Relaxed structures: Pnma PdSi(101) on Fm-3m NaBr(100)

5 cells of PdSi(101) on 8 of NaBr(100), with [10-1] along [011]; the film is strained by +0.2% and −2.3% in the plane and +1.1% along its normal. The learned potential PET-MAD placed the film on the substrate, for up to three pairs of terminations. DFT then relaxed up to 6 Å on each side of the interface, with the rest of the substrate held and the rest of the film rigid, and the same atoms of each slab alone.

The interface (56 Br, 56 Na, 60 Pd and 60 Si atoms), relaxed in r2SCAN+rVV10:
232
Lattice="8.3299 0 0 0 16.6598 0 0 0 44.8" pbc="T T F"
Br 2.084 2.077 6.822
Br 6.249 2.077 6.822
Br 2.084 6.242 6.822
Br 6.249 6.242 6.822
Br 2.084 10.407 6.822
Br 6.249 10.407 6.822
Br 2.084 14.572 6.822
Br 6.249 14.572 6.822
Na 0.003 4.162 6.951
Na 4.168 4.162 6.951
Na 0.003 8.327 6.951
Na 4.168 8.327 6.951
Na 0.003 12.492 6.951
Na 4.168 12.492 6.951
Na 0.003 16.657 6.951
Na 4.168 16.657 6.951
Na 2.091 2.085 9.813
Na 6.256 2.085 9.813
Br 0 4.162 9.85
Br 4.165 4.162 9.85
Na 2.091 6.25 9.813
Na 6.256 6.25 9.813
Br 0 8.327 9.85
Br 4.165 8.327 9.85
Na 2.091 10.415 9.813
Na 6.256 10.415 9.813
Br 0 12.492 9.85
Br 4.165 12.492 9.85
Na 2.091 14.58 9.813
Na 6.256 14.58 9.813
Br 0 16.657 9.85
Br 4.165 16.657 9.85
Na 0 0 12.783
Na 4.165 0 12.783
Br 2.083 2.083 12.783
Br 6.247 2.083 12.783
Na 0 4.165 12.783
Na 4.165 4.165 12.783
Br 2.083 6.247 12.783
Br 6.247 6.247 12.783
Na 0 8.33 12.783
Na 4.165 8.33 12.783
Br 2.083 10.412 12.783
Br 6.247 10.412 12.783
Na 0 12.495 12.783
Na 4.165 12.495 12.783
Br 2.083 14.577 12.783
Br 6.247 14.577 12.783
Br 0 0 15.728
Br 4.165 0 15.728
Na 2.083 2.083 15.728
Na 6.247 2.083 15.728
Br 0 4.165 15.728
Br 4.165 4.165 15.728
Na 2.083 6.247 15.728
Na 6.247 6.247 15.728
Br 0 8.33 15.728
Br 4.165 8.33 15.728
Na 2.083 10.412 15.728
Na 6.247 10.412 15.728
Br 0 12.495 15.728
Br 4.165 12.495 15.728
Na 2.083 14.577 15.728
Na 6.247 14.577 15.728
Na 0 0 18.673
Na 4.165 0 18.673
Br 2.083 2.083 18.673
Br 6.247 2.083 18.673
Na 0 4.165 18.673
Na 4.165 4.165 18.673
Br 2.083 6.247 18.673
Br 6.247 6.247 18.673
Na 0 8.33 18.673
Na 4.165 8.33 18.673
Br 2.083 10.412 18.673
Br 6.247 10.412 18.673
Na 0 12.495 18.673
Na 4.165 12.495 18.673
Br 2.083 14.577 18.673
Br 6.247 14.577 18.673
Br 0.024 0.015 21.631
Br 4.143 0.016 21.61
Na 2.071 2.077 21.636
Na 6.264 2.086 21.57
Br 0.03 4.166 21.643
Br 4.138 4.165 21.613
Na 6.264 6.247 21.57
Na 2.071 6.259 21.633
Br 0.022 8.32 21.629
Br 4.144 8.318 21.609
Na 2.071 10.425 21.605
Na 6.262 10.41 21.55
Br 0.011 12.498 21.627
Br 4.154 12.498 21.616
Na 2.071 14.567 21.607
Na 6.262 14.584 21.554
Br 6.266 2.117 24.449
Br 6.266 6.214 24.446
Br 6.264 10.371 24.375
Br 6.265 14.633 24.385
Na 4.19 4.172 24.513
Na 4.191 8.36 24.543
Na 4.188 16.639 24.537
Br 2.058 10.432 24.587
Na 4.213 12.496 24.589
Br 2.059 14.564 24.594
Na 8.291 0.006 24.678
Br 2.063 2.072 24.724
Na 8.291 4.17 24.663
Br 2.064 6.272 24.703
Na 8.289 8.333 24.682
Na 8.273 12.499 24.724
Pd 1.987 0.796 27.373
Pd 6.124 2.423 27.361
Pd 1.974 4.121 27.39
Pd 6.125 5.83 27.363
Pd 1.989 7.456 27.371
Pd 6.138 9.201 27.408
Pd 2.004 10.802 27.376
Pd 6.153 12.447 27.447
Pd 2.003 14.104 27.375
Pd 6.135 15.701 27.4
Si 4.402 0.724 27.587
Si 4.398 4.127 27.576
Si 4.402 7.524 27.589
Si 4.388 10.832 27.608
Si 4.389 14.064 27.607
Si 7.924 4.127 27.947
Si 7.933 0.734 27.956
Si 7.935 7.515 27.959
Si 7.958 10.821 27.994
Si 7.957 14.077 27.991
Si 1.531 2.463 29.001
Si 1.532 5.782 28.996
Si 1.535 9.108 28.978
Si 1.534 12.455 28.992
Si 1.535 15.8 28.977
Si 5.13 2.469 29.547
Si 5.13 5.776 29.55
Si 5.123 9.105 29.597
Si 5.115 12.455 29.635
Si 5.125 15.804 29.59
Pd 3.359 0.82 29.887
Pd 7.543 2.45 29.871
Pd 3.365 4.119 29.894
Pd 7.545 5.799 29.872
Pd 3.359 7.422 29.886
Pd 7.55 9.121 29.914
Pd 3.35 10.769 29.893
Pd 7.551 12.455 29.945
Pd 3.35 14.139 29.892
Pd 7.55 15.786 29.909
Pd 5.775 0.802 31.46
Pd 1.634 2.456 31.477
Pd 5.781 4.131 31.462
Pd 1.635 5.782 31.476
Pd 5.774 7.458 31.46
Pd 1.642 9.108 31.478
Pd 5.772 10.788 31.463
Pd 1.645 12.45 31.483
Pd 5.772 14.134 31.463
Pd 1.641 15.791 31.477
Si 8.179 0.795 31.7
Si 8.177 4.122 31.684
Si 8.18 7.447 31.702
Si 8.187 10.779 31.717
Si 8.186 14.125 31.716
Si 3.407 0.777 32.295
Si 3.407 4.109 32.295
Si 3.407 7.441 32.295
Si 3.407 10.773 32.295
Si 3.407 14.105 32.295
Si 5.328 2.471 33.201
Si 5.328 5.803 33.201
Si 5.328 9.135 33.201
Si 5.328 12.467 33.201
Si 5.328 15.799 33.201
Si 0.551 2.457 33.761
Si 0.551 5.789 33.761
Si 0.551 9.121 33.761
Si 0.551 12.453 33.761
Si 0.551 15.785 33.761
Pd 7.098 0.795 34.018
Pd 2.969 2.45 34.035
Pd 7.098 4.127 34.018
Pd 2.969 5.782 34.035
Pd 7.098 7.459 34.018
Pd 2.969 9.114 34.035
Pd 7.098 10.791 34.018
Pd 2.969 12.446 34.035
Pd 7.098 14.123 34.018
Pd 2.969 15.778 34.035
Pd 1.182 0.791 35.553
Pd 5.358 2.457 35.591
Pd 1.182 4.123 35.553
Pd 5.358 5.789 35.591
Pd 1.182 7.455 35.553
Pd 5.358 9.121 35.591
Pd 1.182 10.787 35.553
Pd 5.358 12.453 35.591
Pd 1.182 14.119 35.553
Pd 5.358 15.785 35.591
Si 3.623 0.79 35.933
Si 3.623 4.122 35.933
Si 3.623 7.455 35.933
Si 3.623 10.786 35.933
Si 3.623 14.118 35.933
Si 7.202 0.788 36.488
Si 7.202 4.12 36.488
Si 7.202 7.452 36.488
Si 7.202 10.784 36.488
Si 7.202 14.116 36.488
Si 0.789 2.459 37.472
Si 0.789 5.791 37.472
Si 0.789 9.123 37.472
Si 0.789 12.455 37.472
Si 0.789 15.787 37.472
Si 4.356 2.463 37.993
Si 4.356 5.795 37.993
Si 4.356 9.127 37.993
Si 4.356 12.459 37.993
Si 4.356 15.791 37.993
Pd 2.572 0.796 38.057
Pd 6.752 2.454 38.074
Pd 2.572 4.128 38.057
Pd 6.752 5.786 38.074
Pd 2.572 7.46 38.057
Pd 6.752 9.118 38.074
Pd 2.572 10.792 38.057
Pd 6.752 12.45 38.074
Pd 2.572 14.124 38.057
Pd 6.752 15.782 38.074

The strained slab of Pnma PdSi(101) alone (60 Pd and 60 Si atoms), relaxed in r2SCAN+rVV10:
120
Lattice="8.3299 0 0 0 16.6598 0 0 0 24" pbc="T T F"
Pd 1.996 0.791 6.682
Si 4.386 0.792 6.739
Pd 6.14 2.457 6.667
Pd 1.996 4.123 6.682
Si 4.386 4.124 6.739
Pd 6.14 5.789 6.667
Pd 1.996 7.455 6.682
Si 4.386 7.456 6.739
Pd 6.14 9.121 6.667
Pd 1.996 10.787 6.682
Si 4.386 10.788 6.739
Pd 6.14 12.453 6.667
Pd 1.996 14.119 6.682
Si 4.386 14.12 6.739
Pd 6.14 15.785 6.667
Si 7.947 0.791 7.218
Si 7.947 4.123 7.218
Si 7.947 7.455 7.218
Si 7.947 10.787 7.218
Si 7.947 14.119 7.218
Si 1.522 2.457 8.252
Si 1.522 5.789 8.252
Si 1.522 9.121 8.252
Si 1.522 12.453 8.252
Si 1.522 15.785 8.252
Si 5.113 2.457 8.816
Si 5.113 5.789 8.816
Si 5.113 9.121 8.816
Si 5.113 12.453 8.816
Si 5.113 15.785 8.816
Pd 3.38 0.789 9.156
Pd 7.539 2.458 9.176
Pd 3.38 4.121 9.156
Pd 7.539 5.79 9.176
Pd 3.38 7.453 9.156
Pd 7.539 9.123 9.176
Pd 3.38 10.785 9.156
Pd 7.539 12.454 9.176
Pd 3.38 14.117 9.156
Pd 7.539 15.786 9.176
Pd 5.765 0.798 10.722
Pd 1.633 2.453 10.734
Pd 5.765 4.13 10.722
Pd 1.633 5.785 10.734
Pd 5.765 7.462 10.722
Pd 1.633 9.117 10.734
Pd 5.765 10.794 10.722
Pd 1.633 12.449 10.734
Pd 5.765 14.126 10.722
Pd 1.633 15.781 10.734
Si 8.173 0.789 10.96
Si 8.173 4.121 10.96
Si 8.173 7.453 10.96
Si 8.173 10.785 10.96
Si 8.173 14.117 10.96
Si 3.4 0.776 11.549
Si 3.4 4.108 11.549
Si 3.4 7.44 11.549
Si 3.4 10.772 11.549
Si 3.4 14.104 11.549
Si 5.322 2.47 12.456
Si 5.322 5.802 12.456
Si 5.322 9.134 12.456
Si 5.322 12.466 12.456
Si 5.322 15.798 12.456
Si 0.544 2.456 13.015
Si 0.544 5.788 13.015
Si 0.544 9.12 13.015
Si 0.544 12.452 13.015
Si 0.544 15.784 13.015
Pd 7.091 0.794 13.272
Pd 2.962 2.449 13.289
Pd 7.091 4.126 13.272
Pd 2.962 5.781 13.289
Pd 7.091 7.457 13.272
Pd 2.962 9.113 13.289
Pd 7.091 10.79 13.272
Pd 2.962 12.445 13.289
Pd 7.091 14.121 13.272
Pd 2.962 15.777 13.289
Pd 1.175 0.79 14.807
Pd 5.351 2.456 14.845
Pd 1.175 4.122 14.807
Pd 5.351 5.788 14.845
Pd 1.175 7.454 14.807
Pd 5.351 9.12 14.845
Pd 1.175 10.786 14.807
Pd 5.351 12.452 14.845
Pd 1.175 14.118 14.807
Pd 5.351 15.784 14.845
Si 3.616 0.789 15.187
Si 3.616 4.121 15.187
Si 3.616 7.453 15.187
Si 3.616 10.785 15.187
Si 3.616 14.117 15.187
Si 7.195 0.787 15.742
Si 7.195 4.119 15.742
Si 7.195 7.451 15.742
Si 7.195 10.783 15.742
Si 7.195 14.115 15.742
Si 0.782 2.458 16.726
Si 0.782 5.79 16.726
Si 0.782 9.122 16.726
Si 0.782 12.454 16.726
Si 0.782 15.786 16.726
Si 4.349 2.462 17.247
Si 4.349 5.794 17.247
Si 4.349 9.126 17.247
Si 4.349 12.457 17.247
Si 4.349 15.79 17.247
Pd 2.566 0.795 17.311
Pd 6.745 2.453 17.328
Pd 2.566 4.127 17.311
Pd 6.745 5.785 17.328
Pd 2.566 7.459 17.311
Pd 6.745 9.117 17.328
Pd 2.566 10.791 17.311
Pd 6.745 12.449 17.328
Pd 2.566 14.123 17.311
Pd 6.745 15.781 17.328
